Relaxed structures from a DFT study of the reaction SiH4(g) + H* → SiH3* + H2(g) (exchange with a surface group; the molecule's Si atom gives one of its own H atoms to the leaving group, and takes the surface's) at a surface Si atom on H-covered Si(110)

They can include metastable forms and reference structures, such as a clean host or a free molecule. Learned potentials proposed many of the starting structures, and made any amorphous part.

A slab (H28Si61), relaxed in r2SCAN+rVV10 with the first 24 atoms held:
89
Lattice="11.5311 0 0 0 10.8716 0 0 0 30" pbc="T T F"
H 0 0.499 6
H 3.844 0.499 6
H 7.687 0.499 6
H 1.922 3.578 6
H 5.766 3.578 6
H 9.609 3.578 6
H 0 5.934 6
H 3.844 5.934 6
H 7.687 5.934 6
H 1.922 9.014 6
H 5.766 9.014 6
H 9.609 9.014 6
Si 0 1.359 7.217
Si 3.844 1.359 7.217
Si 7.687 1.359 7.217
Si 1.922 2.718 7.217
Si 5.766 2.718 7.217
Si 9.609 2.718 7.217
Si 0 6.795 7.217
Si 3.844 6.795 7.217
Si 7.687 6.795 7.217
Si 1.922 8.154 7.217
Si 5.766 8.154 7.217
Si 9.609 8.154 7.217
Si 0.001 -0.001 9.13
Si 3.845 0 9.13
Si 7.688 -0.001 9.13
Si 1.922 4.079 9.126
Si 5.767 4.077 9.131
Si 9.609 4.077 9.132
Si 0 5.435 9.131
Si 3.846 5.436 9.131
Si 7.688 5.436 9.13
Si 1.922 9.513 9.13
Si 5.767 9.513 9.13
Si 9.61 9.512 9.13
Si 0.002 1.359 11.048
Si 3.845 1.358 11.05
Si 1.924 2.718 11.043
Si 9.611 2.718 11.05
Si 3.846 6.796 11.05
Si 7.689 1.359 11.05
Si 5.766 2.717 11.05
Si 0.001 6.795 11.05
Si 7.689 6.795 11.051
Si 1.924 8.154 11.051
Si 5.767 8.156 11.051
Si 9.611 8.156 11.051
Si 0.002 0.002 12.972
Si 3.845 0.003 12.973
Si 7.689 0.002 12.973
Si 1.924 4.075 12.958
Si 5.768 4.076 12.97
Si 9.611 4.077 12.971
Si 0.002 5.436 12.969
Si 3.845 5.436 12.97
Si 7.689 5.438 12.971
Si 1.924 9.514 12.972
Si 5.767 9.514 12.972
Si 9.613 9.513 12.972
Si 0.001 1.369 14.884
Si 3.845 1.371 14.886
Si 7.689 1.37 14.886
Si 1.923 2.71 14.867
Si 5.767 2.713 14.885
Si 9.611 2.713 14.884
Si 0.005 6.801 14.883
Si 3.844 6.802 14.883
Si 7.69 6.804 14.883
Si 1.925 8.147 14.884
Si 5.767 8.145 14.883
Si 9.614 8.144 14.883
H 0.002 0.491 16.093
H 3.841 0.493 16.096
H 7.689 0.494 16.098
H 1.922 3.618 16.055
H 5.77 3.592 16.095
H 9.615 3.589 16.096
H 0.008 5.925 16.095
H 3.839 5.928 16.097
H 7.69 5.928 16.095
H 1.926 9.02 16.097
H 5.769 9.019 16.097
H 9.615 9.018 16.096
H 1.869 1.512 18.07
H 3.244 3.471 18.419
H 0.829 3.651 18.513
Si 1.992 2.786 18.819
H 2.028 2.5 20.273

A slab (H26Si61), relaxed in r2SCAN+rVV10 with the first 24 atoms held:
87
Lattice="11.5311 0 0 0 10.8716 0 0 0 30" pbc="T T F"
H 0 0.499 6
H 3.844 0.499 6
H 7.687 0.499 6
H 1.922 3.578 6
H 5.766 3.578 6
H 9.609 3.578 6
H 0 5.934 6
H 3.844 5.934 6
H 7.687 5.934 6
H 1.922 9.014 6
H 5.766 9.014 6
H 9.609 9.014 6
Si 0 1.359 7.217
Si 3.844 1.359 7.217
Si 7.687 1.359 7.217
Si 1.922 2.718 7.217
Si 5.766 2.718 7.217
Si 9.609 2.718 7.217
Si 0 6.795 7.217
Si 3.844 6.795 7.217
Si 7.687 6.795 7.217
Si 1.922 8.154 7.217
Si 5.766 8.154 7.217
Si 9.609 8.154 7.217
Si 0.001 -0.001 9.129
Si 3.846 0.002 9.129
Si 7.686 0.001 9.129
Si 1.923 4.079 9.126
Si 5.766 4.074 9.14
Si 9.608 4.077 9.13
Si 0 5.431 9.127
Si 3.847 5.434 9.129
Si 7.686 5.432 9.128
Si 1.922 9.513 9.129
Si 5.767 9.513 9.129
Si 9.608 9.513 9.129
Si 0.003 1.365 11.042
Si 3.846 1.361 11.048
Si 7.686 1.364 11.046
Si 1.925 2.723 11.047
Si 9.61 2.72 11.048
Si -0.001 6.788 11.045
Si 3.844 6.792 11.047
Si 7.687 6.79 11.047
Si 1.919 8.146 11.043
Si 5.767 8.149 11.045
Si 9.611 8.149 11.043
Si 5.765 2.725 11.075
Si 0.002 0.006 12.958
Si 1.922 4.076 12.968
Si 5.763 4.088 13.01
Si 9.608 4.076 12.972
Si -0.001 5.435 12.969
Si 3.84 5.442 12.974
Si 7.691 5.443 12.974
Si 1.916 9.507 12.958
Si 5.769 9.509 12.96
Si 9.617 9.518 12.952
Si 3.838 10.855 12.951
Si 7.69 10.867 12.954
Si 3.839 1.343 14.855
Si 7.679 1.353 14.866
Si 11.527 1.365 14.874
Si 1.924 2.7 14.872
Si 5.756 2.695 14.916
Si 9.599 2.701 14.878
Si 0.004 6.809 14.876
Si 3.845 6.82 14.876
Si 7.708 6.83 14.869
Si 1.921 8.156 14.877
Si 5.773 8.153 14.879
Si 9.626 8.168 14.866
H 3.834 0.478 16.076
H 7.683 0.478 16.079
H 11.53 0.486 16.083
H 1.927 3.574 16.084
H 9.592 3.573 16.093
H 3.836 5.948 16.091
H 11.526 5.939 16.092
H 7.745 5.964 16.083
H 1.917 9.035 16.086
H 5.774 9.034 16.087
H 9.627 9.044 16.078
Si 5.623 3.535 17.106
H 4.223 3.9 17.441
H 6.504 4.686 17.413
H 6.021 2.392 17.97
